Relaxed structures from a DFT study of interstitial Si in SiC (P63mc)

They can include metastable forms and reference structures, such as a clean host or a free molecule. Learned potentials proposed many of the starting structures, and made any amorphous part.

A periodic cell (C80Si81, charge +2), relaxed in HSE06:
161
Lattice="-6.1455 10.6444 0 7.6819 -2.6611 -10.0561 -12.2911 -5.3222 0" pbc="T T T"
Si 4.602 2.658 -10.055
Si -3.072 5.325 -10.053
Si 3.067 5.318 -10.055
Si 0.002 -5.317 -10.049
Si -4.607 -2.664 -10.047
Si -1.532 -2.661 -10.049
Si -6.149 -0.003 -10.044
Si -3.07 -0.001 -10.043
Si 0.003 -0.001 -10.05
Si -7.683 2.664 -10.048
Si -4.608 2.663 -10.044
Si -1.532 2.662 -10.044
C -6.149 -5.264 -8.226
C -3.054 -5.311 -8.19
C -7.689 -2.655 -8.169
C -4.605 -2.652 -8.164
C -1.539 -2.659 -8.167
C 1.524 -2.659 -8.171
C 4.559 -2.687 -8.226
C -9.217 -0.006 -8.169
C -6.146 0 -8.165
C -3.072 0.004 -8.165
C -0.002 0.001 -8.167
C 3.05 0.013 -8.191
C -10.708 2.635 -8.226
C -7.672 2.663 -8.164
C -4.607 2.659 -8.166
C -1.535 2.662 -8.164
C 1.535 2.661 -8.17
C -6.145 5.324 -8.166
C -3.077 5.314 -8.168
C 0 5.301 -8.192
Si -4.596 -6.199 -7.671
Si 4.589 -0.876 -7.674
Si -0.002 7.079 -7.674
Si -6.148 -3.523 -7.565
Si -9.198 1.763 -7.565
Si 1.538 4.432 -7.55
Si -3.098 7.084 -7.567
Si -3.073 -3.543 -7.547
Si -0.009 -3.547 -7.543
Si -7.683 -0.886 -7.543
Si -4.605 -0.879 -7.54
Si -1.537 -0.885 -7.541
Si 1.528 -0.888 -7.549
Si -6.139 1.773 -7.54
Si -3.07 1.776 -7.54
Si 0 1.774 -7.543
Si 3.068 1.779 -7.55
Si -7.678 4.435 -7.546
Si -4.614 4.43 -7.543
Si -1.541 4.433 -7.547
Si -12.293 3.547 -6.222
C -9.211 -3.553 -5.652
C -3.088 -3.557 -5.652
C -6.147 -3.502 -5.658
C -10.757 -0.876 -5.653
C -7.681 -0.885 -5.652
C -4.604 -0.876 -5.65
C -1.536 -0.889 -5.652
C 1.547 -0.891 -5.653
C -9.182 1.754 -5.658
C -6.139 1.771 -5.651
C -3.068 1.781 -5.651
C 0.002 1.775 -5.652
C -7.698 4.431 -5.65
C -4.622 4.428 -5.653
C -1.536 4.45 -5.652
C -6.16 7.093 -5.653
C -3.118 7.073 -5.66
C -7.666 -6.218 -5.63
C -12.294 1.794 -5.627
C -10.774 4.426 -5.626
Si -1.542 -2.661 -5.03
Si -7.695 -2.639 -5.02
Si -4.596 -2.632 -5.022
Si -9.207 -0.02 -5.021
Si -6.142 0.002 -5.026
Si -3.066 0.009 -5.029
Si -0.002 0.002 -5.031
Si 3.04 0.018 -5.002
Si -7.652 2.661 -5.021
Si -4.606 2.657 -5.03
Si -1.533 2.661 -5.03
Si 1.532 2.66 -5.03
Si -9.189 5.341 -4.998
Si -6.15 5.323 -5.027
Si -3.092 5.297 -5.024
Si -0.002 5.288 -5.001
Si -4.643 7.982 -5.024
Si -6.145 -5.149 -4.896
Si -10.606 2.578 -4.895
Si -1.69 7.896 -4.897
C -4.612 2.661 -3.15
C -7.686 7.979 -3.15
C -9.214 -5.324 -3.133
C -10.751 -2.658 -3.15
C -7.682 -2.66 -3.139
C -4.611 -2.66 -3.142
C -12.291 0.005 -3.131
C -9.218 0.001 -3.14
C -6.148 -0.001 -3.145
C -3.074 0.001 -3.147
C 0.002 -0.001 -3.148
C -13.842 2.653 -3.086
C -10.744 2.655 -3.085
C -7.682 2.66 -3.14
C -1.535 2.664 -3.147
C -12.291 5.335 -3.086
C -9.222 5.32 -3.129
C -6.147 5.321 -3.146
C -3.076 5.321 -3.143
C -4.612 7.981 -3.143
Si -10.759 -4.43 -2.518
Si -7.699 -4.417 -2.479
Si -12.288 -1.781 -2.516
Si -9.216 -1.773 -2.51
Si -6.144 -1.769 -2.507
Si -3.07 -1.773 -2.521
Si -13.836 0.86 -2.48
Si -10.748 0.863 -2.478
Si -7.678 0.886 -2.507
Si -4.612 0.889 -2.524
Si -1.537 0.887 -2.524
Si -12.292 3.547 -2.482
Si -6.142 3.549 -2.515
Si -3.079 3.543 -2.522
Si -15.391 3.554 -2.48
Si -9.192 3.554 -2.478
Si -10.736 6.228 -2.479
Si -7.674 6.211 -2.51
Si -4.614 6.206 -2.51
Si -6.152 8.867 -2.522
C -10.745 -4.431 -0.635
C -12.28 -1.771 -0.635
C -9.21 -1.77 -0.626
C -6.144 -1.774 -0.619
C -13.828 0.881 -0.606
C -10.754 0.885 -0.606
C -7.684 0.889 -0.62
C -4.618 0.892 -0.638
C -1.536 0.887 -0.633
C -15.368 3.55 -0.606
C -12.292 3.547 -0.611
C -9.215 3.549 -0.605
C -6.152 3.552 -0.628
C -3.081 3.552 -0.638
C -13.828 6.212 -0.606
C -10.751 6.209 -0.606
C -7.682 6.203 -0.625
C -4.61 6.208 -0.622
C -9.218 8.861 -0.637
C -6.147 8.86 -0.638
Si -10.743 -2.655 -0.022
Si -6.148 0.001 -0.004
Si -3.089 -0.008 -0.048
Si 0.013 -0.009 -0.047
Si -4.62 2.665 -0.026
Si -1.537 2.678 -0.045
Si -6.147 5.321 -0.001
Si -7.683 7.973 -0.024

A periodic cell (C80Si81), relaxed in HSE06:
161
Lattice="-6.1455 10.6444 0 7.6819 -2.6611 -10.0561 -12.2911 -5.3222 0" pbc="T T T"
Si 0.004 -5.322 -10.05
Si -7.691 2.656 -10.053
Si -0.003 5.323 -10.051
Si -6.178 -0.018 -10.042
Si -3.067 -0.022 -10.041
Si 0.029 -0.023 -10.029
Si 1.541 2.656 -10.048
Si -3.072 5.32 -10.047
Si -4.675 2.629 -9.922
Si -1.471 2.629 -9.922
C -6.146 -5.32 -8.188
C -3.072 -5.317 -8.187
C -7.696 -2.655 -8.197
C -1.522 -2.651 -8.196
C 1.543 -2.665 -8.171
C 4.608 -2.663 -8.178
C -4.611 -2.643 -8.192
C -9.226 -0.001 -8.175
C -6.172 0.006 -8.167
C -3.063 0.007 -8.168
C 3.076 -0.002 -8.172
C -10.758 2.652 -8.195
C -7.69 2.664 -8.171
C 1.538 2.659 -8.162
C -6.145 5.326 -8.167
C -3.073 5.321 -8.158
C -0.004 5.32 -8.168
C 0.018 -0.006 -8.146
C -4.636 2.649 -8.085
C -1.51 2.648 -8.084
Si -4.61 -6.22 -7.576
Si -6.16 -3.534 -7.586
Si -3.06 -3.531 -7.585
Si -4.617 -0.855 -7.576
Si 0.002 -3.543 -7.543
Si -7.695 -0.891 -7.541
Si -1.529 -0.887 -7.538
Si 1.55 -0.894 -7.529
Si 4.612 -0.887 -7.547
Si -9.225 1.773 -7.549
Si -6.179 1.77 -7.504
Si -3.073 1.769 -7.506
Si 0.026 1.76 -7.498
Si 3.077 1.772 -7.543
Si -7.687 4.44 -7.542
Si -4.616 4.446 -7.515
Si -1.535 4.442 -7.516
Si 1.533 4.435 -7.537
Si -3.07 7.097 -7.535
Si -0.003 7.096 -7.549
C -7.667 -6.2 -5.66
C -9.217 -3.547 -5.651
C -6.171 -3.498 -5.721
C -3.048 -3.492 -5.72
C -7.688 -0.882 -5.651
C -4.615 -0.795 -5.714
C -12.3 1.767 -5.663
C -9.217 1.768 -5.663
C -10.755 4.388 -5.708
C -7.7 4.451 -5.656
C -6.144 7.106 -5.651
C -10.758 -0.887 -5.647
C -1.532 -0.872 -5.647
C 1.549 -0.886 -5.64
C -6.169 1.795 -5.629
C -3.072 1.793 -5.63
C 0.011 1.774 -5.622
C -1.541 4.442 -5.636
C -4.62 4.45 -5.632
C -3.069 7.103 -5.646
Si -4.611 -2.558 -5.186
Si -6.092 -5.29 -5.089
Si -10.758 2.634 -5.055
Si -9.275 5.36 -5.088
Si -9.197 -5.321 -5.028
Si -10.746 -2.66 -5.019
Si -7.685 -2.655 -5.043
Si -1.532 -2.648 -5.043
Si -9.219 0.001 -5.028
Si -6.159 0.024 -5.032
Si -3.068 0.023 -5.031
Si 0.011 0 -5.019
Si -13.819 2.67 -5.031
Si -7.704 2.681 -5.022
Si -4.621 2.673 -5.019
Si -1.531 2.669 -5.018
Si -6.168 5.333 -5.025
Si -3.078 5.332 -5.02
Si -0.003 5.324 -5.025
Si -4.604 7.985 -5.025
Si -10.756 6.451 -3.548
C -4.609 -2.445 -3.255
C -10.755 2.577 -3.185
C -9.198 -5.325 -3.138
C -10.745 -2.665 -3.137
C -7.667 -2.668 -3.145
C -12.3 -0.017 -3.142
C -9.208 -0.018 -3.144
C -6.154 0.025 -3.147
C -3.062 0.03 -3.147
C 0.007 -0.002 -3.138
C -13.828 2.65 -3.147
C -7.694 2.663 -3.139
C -4.618 2.671 -3.137
C -1.534 2.666 -3.138
C -12.302 5.305 -3.144
C -9.21 5.314 -3.147
C -6.169 5.326 -3.136
C -3.084 5.321 -3.139
C -7.693 7.986 -3.146
C -4.611 7.983 -3.142
Si -10.743 -4.44 -2.515
Si -7.674 -4.432 -2.494
Si -12.289 -1.781 -2.514
Si -9.206 -1.783 -2.515
Si -6.154 -1.737 -2.526
Si -3.062 -1.735 -2.527
Si -10.753 0.845 -2.528
Si -13.833 0.879 -2.518
Si -7.683 0.895 -2.518
Si -4.61 0.898 -2.518
Si -1.529 0.897 -2.517
Si -15.357 3.542 -2.515
Si -12.26 3.481 -2.495
Si -9.255 3.49 -2.492
Si -6.161 3.549 -2.508
Si -3.077 3.549 -2.515
Si -7.69 6.219 -2.493
Si -4.621 6.21 -2.516
Si -6.147 8.868 -2.515
Si -10.757 5.142 -1.842
C -10.753 -4.439 -0.627
C -12.289 -1.779 -0.628
C -9.21 -1.78 -0.626
C -6.137 -1.789 -0.632
C -13.835 0.88 -0.629
C -10.749 0.875 -0.634
C -7.668 0.878 -0.627
C -4.607 0.884 -0.626
C -1.537 0.881 -0.629
C -15.374 3.546 -0.625
C -12.318 3.52 -0.58
C -9.188 3.522 -0.578
C -6.142 3.546 -0.616
C -3.074 3.544 -0.627
C -13.821 6.204 -0.6
C -7.688 6.205 -0.598
C -4.618 6.208 -0.629
C -9.224 8.858 -0.633
C -6.152 8.863 -0.628
C -10.754 6.156 -0.393
Si -10.751 -2.663 -0.01
Si -12.292 -0.001 -0.016
Si -9.207 -0.002 -0.015
Si -6.136 -0.009 -0.002
Si -3.075 -0.005 -0.006
Si -0.002 -0.007 -0.014
Si -4.605 2.657 -0.001
Si -1.537 2.657 -0.011
Si -3.083 5.319 -0.016
Si -4.618 7.98 -0.003

A periodic cell (C80Si81, charge -2), relaxed in HSE06:
161
Lattice="-6.1455 10.6444 0 7.6819 -2.6611 -10.0561 -12.2911 -5.3222 0" pbc="T T T"
Si 4.613 -2.653 -10.05
Si 1.589 -2.542 -10.05
Si 6.091 0.002 -10.053
Si -7.753 2.538 -10.051
Si 0.028 5.312 -10.054
Si 3.058 5.276 -10.055
Si -1.385 -2.798 -10.014
Si -2.983 5.335 -10.045
Si 0.464 -4.535 -9.537
C -6.161 -5.323 -8.169
C -3.124 -5.295 -8.179
C -4.61 -2.658 -8.172
C 4.623 -2.655 -8.165
C -7.676 -2.649 -8.175
C -9.223 -0.014 -8.17
C -6.135 0.001 -8.172
C -3.075 0.008 -8.173
C -0.007 -0.002 -8.179
C 3.077 0.031 -8.17
C -7.685 2.596 -8.172
C -10.754 2.659 -8.178
C -4.614 2.683 -8.172
C -1.542 2.668 -8.175
C 1.53 2.658 -8.172
C 0.017 5.321 -8.168
C -1.547 -2.654 -8.121
C 1.595 -2.598 -8.128
C -3.027 5.331 -8.148
Si -7.636 4.46 -7.77
C -5.975 5.404 -7.827
Si -3.082 1.777 -7.551
Si -0.014 1.768 -7.557
Si -4.613 -6.206 -7.543
Si -6.142 -3.544 -7.549
Si -3.078 -3.543 -7.535
Si -7.673 -0.879 -7.545
Si -4.605 -0.888 -7.548
Si -1.553 -0.887 -7.54
Si 1.549 -0.853 -7.532
Si 4.602 -0.882 -7.543
Si -9.218 1.767 -7.541
Si -6.145 1.775 -7.54
Si 3.08 1.792 -7.545
Si -1.511 4.439 -7.53
Si 1.539 4.43 -7.542
Si -3.054 7.115 -7.517
Si 0.009 7.098 -7.54
Si 0.023 -3.457 -7.445
Si -4.531 4.429 -7.446
C -7.687 -6.209 -5.655
C -9.214 -3.539 -5.657
C -6.145 -3.547 -5.656
C -10.751 -0.889 -5.657
C -7.675 -0.882 -5.656
C -4.611 -0.887 -5.654
C 1.527 -0.87 -5.65
C -9.223 1.782 -5.662
C -3.077 1.77 -5.654
C -0.019 1.767 -5.675
C -10.753 4.427 -5.659
C -7.677 4.445 -5.719
C -3.072 -3.546 -5.642
C -1.549 -0.88 -5.647
C -12.29 1.772 -5.647
C -6.138 1.782 -5.65
C -4.554 4.413 -5.573
C -1.52 4.435 -5.639
C -3.071 7.097 -5.627
C -6.144 7.155 -5.569
Si 1.516 2.648 -5.063
Si -7.68 2.696 -5.065
Si -9.194 5.311 -5.057
Si -6.144 5.328 -5.072
Si -6.134 -5.328 -5.049
Si -7.674 -2.655 -5.02
Si -4.605 -2.663 -5.029
Si -1.545 -2.647 -5.003
Si -12.278 -0.001 -5.018
Si -9.212 0.014 -5.048
Si -6.141 0.009 -5.029
Si -3.079 0 -5.027
Si -0.016 0 -5.034
Si 3.061 0.003 -5.046
Si -13.824 2.663 -5.021
Si -10.751 2.659 -5.024
Si -4.601 2.654 -5.002
Si -1.543 2.657 -5.032
Si -3.05 5.322 -4.993
Si -4.606 8.003 -5.002
C -9.249 -5.345 -3.184
C -10.803 -2.697 -3.211
C -9.211 0.013 -3.187
C -0.027 -0.015 -3.156
C -7.685 2.67 -3.17
C -12.276 5.31 -3.179
C -9.22 5.319 -3.154
C -6.148 5.32 -3.156
C -7.688 -2.666 -3.122
C -4.609 -2.659 -3.147
C -12.28 -0.005 -3.135
C -6.142 0.005 -3.149
C -3.084 -0.003 -3.138
C -10.753 2.65 -3.139
C -13.821 2.661 -3.138
C -4.614 2.658 -3.127
C -1.555 2.655 -3.15
C -3.059 5.33 -3.117
C -7.695 7.983 -3.124
C -4.607 7.981 -3.128
Si -7.695 -4.495 -2.581
Si -9.294 -1.768 -2.605
Si -10.781 -4.455 -2.546
Si -12.306 -1.785 -2.515
Si -6.132 -1.764 -2.489
Si -3.075 -1.775 -2.498
Si -13.812 0.888 -2.497
Si -10.733 0.871 -2.483
Si -7.679 0.896 -2.536
Si -4.61 0.894 -2.498
Si -1.549 0.883 -2.513
Si -15.366 3.535 -2.506
Si -12.282 3.546 -2.509
Si -9.218 3.546 -2.522
Si -6.156 3.551 -2.522
Si -3.08 3.551 -2.507
Si -10.757 6.212 -2.527
Si -7.685 6.201 -2.52
Si -4.616 6.202 -2.514
Si -6.151 8.861 -2.511
C -9.577 -1.737 -0.84
C -13.903 5.914 -0.779
C -10.815 -4.484 -0.664
C -5.849 -1.611 -0.653
C -7.655 0.926 -0.664
C -12.404 -1.777 -0.632
C -13.811 0.89 -0.615
C -10.706 0.859 -0.6
C -1.547 0.888 -0.622
C -4.556 0.965 -0.615
C -15.398 3.452 -0.626
C -12.275 3.54 -0.618
C -9.228 3.553 -0.628
C -6.162 3.55 -0.626
C -3.094 3.575 -0.622
C -10.769 6.227 -0.629
C -7.691 6.202 -0.623
C -4.627 6.18 -0.622
C -6.135 8.849 -0.621
C -9.148 8.876 -0.61
Si -8.58 -3.207 -0.182
Si -10.902 -2.679 -0.011
Si -15.355 0.012 -0.005
Si -12.266 -0.006 -0.006
Si -10.747 2.628 -0.006
Si -13.819 2.655 -0.002
Si -7.698 2.663 -0.016
Si -4.61 2.706 0
Si -12.315 5.329 -0.013
Si -9.236 5.322 -0.006
Si -6.159 5.309 -0.003
Si -6.171 10.622 -0.01

A periodic cell (C80Si81, charge +2), relaxed in DD-r2SCAN (15.1% exact exchange):
161
Lattice="-6.1389 10.6328 0 7.6736 -2.6582 -10.0475 -12.2777 -5.3164 0" pbc="T T T"
Si 0.002 -5.311 -10.041
Si -4.603 -2.662 -10.04
Si -1.531 -2.659 -10.041
Si -6.143 -0.003 -10.037
Si -3.067 -0.001 -10.036
Si 0.003 -0.002 -10.042
Si -7.675 2.661 -10.041
Si -4.603 2.66 -10.037
Si -1.53 2.659 -10.037
Si -3.07 5.319 -10.046
C -6.142 -5.257 -8.225
C -3.055 -5.308 -8.183
C -7.681 -2.653 -8.163
C -1.538 -2.657 -8.161
C 1.522 -2.657 -8.166
C 4.551 -2.686 -8.226
C -4.6 -2.65 -8.159
C -9.207 -0.007 -8.164
C -6.14 0 -8.159
C -3.068 0.004 -8.16
C -0.001 0 -8.161
C 3.051 0.01 -8.184
C -10.694 2.631 -8.226
C -7.665 2.66 -8.159
C -4.603 2.656 -8.161
C -1.533 2.66 -8.159
C 1.533 2.658 -8.165
C -6.14 5.317 -8.16
C -3.075 5.308 -8.163
C 0 5.3 -8.184
Si -4.599 -6.197 -7.666
Si 4.592 -0.88 -7.669
Si -0.002 7.08 -7.669
Si -6.142 -3.519 -7.561
Si -9.188 1.761 -7.56
Si -3.095 7.076 -7.563
Si -3.071 -3.54 -7.542
Si -0.009 -3.544 -7.538
Si -7.675 -0.886 -7.539
Si -4.601 -0.879 -7.535
Si -1.536 -0.885 -7.537
Si 1.528 -0.888 -7.544
Si -6.133 1.771 -7.535
Si -3.067 1.774 -7.535
Si 0 1.772 -7.538
Si 3.065 1.776 -7.545
Si -7.671 4.43 -7.541
Si -4.609 4.425 -7.538
Si -1.539 4.429 -7.542
Si 1.535 4.428 -7.545
Si -12.28 3.543 -6.21
C -6.141 -3.5 -5.653
C -9.173 1.752 -5.654
C -3.113 7.066 -5.656
C -7.657 -6.212 -5.623
C -9.202 -3.55 -5.649
C -3.085 -3.553 -5.649
C -10.746 -0.875 -5.65
C -7.673 -0.884 -5.648
C -4.6 -0.875 -5.647
C -1.535 -0.889 -5.649
C 1.545 -0.891 -5.649
C -12.281 1.793 -5.621
C -6.133 1.769 -5.648
C -3.065 1.779 -5.648
C 0.002 1.773 -5.649
C -10.763 4.421 -5.619
C -7.689 4.426 -5.646
C -4.617 4.423 -5.649
C -1.534 4.445 -5.648
C -6.153 7.086 -5.649
Si -1.54 -2.658 -5.028
Si -7.687 -2.637 -5.017
Si -4.592 -2.63 -5.019
Si -9.197 -0.02 -5.018
Si -6.136 0.002 -5.023
Si -3.064 0.008 -5.027
Si -0.003 0.002 -5.028
Si 3.036 0.018 -4.999
Si -7.644 2.658 -5.018
Si -4.602 2.654 -5.027
Si -1.532 2.657 -5.027
Si 1.53 2.656 -5.027
Si -9.178 5.336 -4.995
Si -6.143 5.317 -5.024
Si -3.089 5.291 -5.021
Si -0.002 5.281 -4.998
Si -4.637 7.974 -5.021
Si -6.139 -5.144 -4.891
Si -10.595 2.575 -4.89
Si -1.689 7.887 -4.892
C -9.204 -5.318 -3.132
C -10.739 -2.656 -3.149
C -7.674 -2.657 -3.138
C -4.606 -2.658 -3.141
C -12.278 0.004 -3.131
C -9.209 0 -3.139
C -6.142 -0.002 -3.144
C -3.071 0.001 -3.147
C 0.002 -0.002 -3.148
C -13.827 2.65 -3.085
C -10.732 2.652 -3.084
C -7.673 2.657 -3.139
C -4.608 2.658 -3.15
C -1.534 2.661 -3.147
C -12.278 5.33 -3.085
C -9.212 5.314 -3.128
C -6.141 5.315 -3.144
C -3.073 5.315 -3.142
C -7.678 7.97 -3.15
C -4.607 7.972 -3.142
Si -10.748 -4.425 -2.518
Si -7.691 -4.412 -2.478
Si -12.275 -1.78 -2.516
Si -9.207 -1.771 -2.509
Si -6.138 -1.767 -2.506
Si -3.067 -1.771 -2.521
Si -13.822 0.858 -2.479
Si -10.737 0.861 -2.477
Si -7.67 0.884 -2.506
Si -4.608 0.888 -2.524
Si -1.536 0.886 -2.524
Si -15.375 3.55 -2.479
Si -12.279 3.543 -2.48
Si -6.135 3.545 -2.513
Si -3.076 3.539 -2.522
Si -9.182 3.55 -2.476
Si -10.724 6.221 -2.478
Si -7.666 6.204 -2.509
Si -4.609 6.199 -2.509
Si -6.146 8.857 -2.522
C -10.733 -4.426 -0.637
C -12.267 -1.769 -0.637
C -9.201 -1.768 -0.626
C -6.138 -1.773 -0.62
C -13.814 0.88 -0.607
C -10.742 0.883 -0.607
C -7.676 0.887 -0.621
C -4.614 0.891 -0.64
C -1.535 0.886 -0.636
C -15.352 3.545 -0.607
C -12.279 3.543 -0.612
C -9.205 3.546 -0.606
C -6.145 3.547 -0.628
C -3.079 3.548 -0.64
C -13.813 6.205 -0.607
C -10.739 6.202 -0.607
C -7.673 6.197 -0.625
C -4.605 6.202 -0.623
C -9.208 8.851 -0.639
C -6.14 8.85 -0.64
Si -3.087 -0.008 -0.051
Si 0.013 -0.01 -0.051
Si -10.733 -2.653 -0.022
Si -6.142 0.001 -0.005
Si -4.614 2.662 -0.026
Si -1.536 2.675 -0.049
Si -6.14 5.315 -0.002
Si -3.077 5.313 0
Si -7.675 7.965 -0.025
Si -4.61 7.97 0

A periodic cell (C80Si81), relaxed in DD-r2SCAN (15.1% exact exchange):
161
Lattice="-6.1389 10.6328 0 7.6736 -2.6582 -10.0475 -12.2777 -5.3164 0" pbc="T T T"
Si 0.003 -5.316 -10.042
Si -6.171 -0.018 -10.034
Si -3.064 -0.024 -10.029
Si 0.028 -0.023 -10.021
Si -7.683 2.653 -10.044
Si 1.539 2.653 -10.039
Si -3.069 5.314 -10.039
Si -0.004 5.317 -10.043
Si -4.669 2.626 -9.915
Si -1.47 2.625 -9.914
C -6.139 -5.313 -8.183
C -3.069 -5.31 -8.181
C -7.688 -2.651 -8.191
C 1.541 -2.661 -8.164
C 4.603 -2.659 -8.172
C -4.606 -2.64 -8.187
C -1.52 -2.647 -8.19
C -9.217 -0.001 -8.168
C -6.165 0.006 -8.16
C -3.06 0.006 -8.159
C 3.073 -0.001 -8.166
C -10.747 2.649 -8.189
C -7.682 2.662 -8.164
C 1.536 2.656 -8.156
C -6.138 5.32 -8.161
C -3.07 5.316 -8.152
C -0.005 5.315 -8.162
C 0.017 -0.006 -8.14
C -4.631 2.647 -8.08
C -1.509 2.645 -8.079
Si -4.605 -6.213 -7.57
Si -6.153 -3.53 -7.581
Si -3.057 -3.526 -7.58
Si -4.613 -0.855 -7.568
Si 0.002 -3.539 -7.537
Si -7.687 -0.889 -7.536
Si -1.527 -0.886 -7.531
Si 1.548 -0.892 -7.523
Si 4.608 -0.886 -7.54
Si -9.215 1.771 -7.543
Si -6.172 1.769 -7.498
Si -3.07 1.768 -7.499
Si 0.025 1.759 -7.492
Si 3.073 1.771 -7.537
Si -7.679 4.436 -7.535
Si -4.612 4.441 -7.508
Si -1.533 4.438 -7.51
Si 1.532 4.431 -7.531
Si -3.066 7.09 -7.528
Si -0.003 7.089 -7.543
C -7.657 -6.192 -5.655
C -6.166 -3.492 -5.719
C -3.043 -3.487 -5.718
C -4.61 -0.798 -5.707
C -12.287 1.765 -5.659
C -9.208 1.767 -5.659
C -10.744 4.383 -5.706
C -7.694 4.448 -5.651
C -9.208 -3.542 -5.647
C -10.746 -0.885 -5.642
C -7.68 -0.88 -5.647
C -1.53 -0.87 -5.642
C 1.547 -0.884 -5.636
C -6.163 1.793 -5.625
C -3.07 1.791 -5.625
C 0.01 1.773 -5.618
C -4.615 4.446 -5.628
C -1.54 4.437 -5.631
C -6.137 7.099 -5.647
C -3.065 7.096 -5.642
Si -4.606 -2.559 -5.179
Si -6.081 -5.281 -5.084
Si -10.746 2.631 -5.052
Si -9.269 5.357 -5.083
Si -9.187 -5.314 -5.024
Si -10.735 -2.656 -5.015
Si -7.677 -2.651 -5.04
Si -1.53 -2.644 -5.04
Si -9.209 0.002 -5.025
Si -6.152 0.025 -5.028
Si -3.066 0.023 -5.027
Si 0.011 0.001 -5.015
Si -13.803 2.669 -5.026
Si -7.697 2.679 -5.017
Si -4.616 2.671 -5.014
Si -1.531 2.667 -5.013
Si -6.162 5.328 -5.021
Si -3.074 5.327 -5.016
Si -0.003 5.318 -5.021
Si -4.598 7.978 -5.021
Si -10.745 6.447 -3.546
C -4.604 -2.443 -3.251
C -10.743 2.572 -3.186
C -9.188 -5.318 -3.136
C -10.734 -2.662 -3.136
C -7.658 -2.664 -3.144
C -12.287 -0.017 -3.14
C -9.198 -0.018 -3.142
C -6.148 0.026 -3.145
C -3.059 0.03 -3.145
C 0.007 -0.001 -3.136
C -13.81 2.65 -3.143
C -7.689 2.663 -3.135
C -4.614 2.67 -3.135
C -1.533 2.664 -3.136
C -12.29 5.302 -3.143
C -9.198 5.311 -3.146
C -6.162 5.321 -3.134
C -3.08 5.317 -3.137
C -7.684 7.979 -3.144
C -4.606 7.976 -3.14
Si -10.732 -4.435 -2.513
Si -7.667 -4.425 -2.492
Si -12.276 -1.778 -2.513
Si -9.196 -1.78 -2.513
Si -6.148 -1.734 -2.524
Si -3.059 -1.732 -2.525
Si -10.742 0.845 -2.527
Si -13.818 0.88 -2.516
Si -7.676 0.896 -2.517
Si -4.606 0.898 -2.516
Si -1.528 0.897 -2.516
Si -15.339 3.539 -2.513
Si -12.24 3.481 -2.491
Si -9.253 3.49 -2.487
Si -6.156 3.546 -2.506
Si -3.074 3.546 -2.513
Si -7.68 6.214 -2.491
Si -4.616 6.204 -2.514
Si -6.14 8.859 -2.514
Si -10.746 5.145 -1.845
C -10.742 -4.434 -0.627
C -12.276 -1.776 -0.628
C -9.2 -1.778 -0.627
C -6.13 -1.787 -0.632
C -13.82 0.879 -0.629
C -10.738 0.874 -0.634
C -7.66 0.878 -0.627
C -4.602 0.884 -0.626
C -1.536 0.881 -0.629
C -15.357 3.542 -0.624
C -12.303 3.516 -0.577
C -9.179 3.517 -0.575
C -6.136 3.543 -0.615
C -3.071 3.541 -0.628
C -13.806 6.198 -0.599
C -7.68 6.199 -0.598
C -4.613 6.202 -0.629
C -9.214 8.849 -0.633
C -6.146 8.854 -0.628
C -10.742 6.149 -0.394
Si -10.74 -2.66 -0.011
Si -12.279 -0.001 -0.017
Si -9.197 -0.002 -0.015
Si -6.13 -0.008 -0.002
Si -3.072 -0.004 -0.006
Si -0.002 -0.007 -0.014
Si -4.601 2.655 -0.001
Si -1.536 2.655 -0.012
Si -3.08 5.314 -0.016
Si -4.613 7.972 -0.004
